Relaxed crystal structures

YbNiO3 (P21/c), relaxed in r2SCAN+U:
{"group": "P2_1/c", "cell": {"a": 5.139, "b": 5.475, "c": 8.975, "beta": 124.86}, "sites": [["Yb", "4e", 0.2269, 0.0751, 0.7491], ["Ni", "2a", 0, 0, 0], ["Ni", "2d", 0.5, 0, 0.5], ["O", "4e", 0.1451, 0.1899, 0.4459], ["O", "4e", 0.2572, 0.7036, 0.4429], ["O", "4e", 0.3666, 0.0355, 0.2561]]}
